Relaxed crystal structures

Ni3FeSe4 (P-3m1), relaxed in r2SCAN:
{"group": "P-3m1", "cell": {"a": 3.673, "c": 11.285}, "sites": [["Fe", "1a", 0, 0, 0], ["Ni", "1b", 0, 0, 0.5], ["Ni", "2c", 0, 0, 0.2548], ["Se", "2d", "1/3", "2/3", 0.1332], ["Se", "2d", "1/3", "2/3", 0.622]]}

Ni3MnTe4 (P-3m1), relaxed in r2SCAN:
{"group": "P-3m1", "cell": {"a": 4.051, "c": 11.344}, "sites": [["Mn", "1a", 0, 0, 0], ["Ni", "1b", 0, 0, 0.5], ["Ni", "2c", 0, 0, 0.2617], ["Te", "2d", "1/3", "2/3", 0.1433], ["Te", "2d", "1/3", "2/3", 0.6165]]}

Fe5Ni6Ge (P4/mmm), relaxed in r2SCAN:
{"group": "P4/mmm", "cell": {"a": 3.578, "c": 10.61}, "sites": [["Ge", "1a", 0, 0, 0], ["Fe", "1c", 0.5, 0.5, 0], ["Ni", "4i", 0, 0.5, 0.1667], ["Fe", "2g", 0, 0, 0.3339], ["Fe", "2h", 0.5, 0.5, 0.3359], ["Ni", "2e", 0, 0.5, 0.5]]}
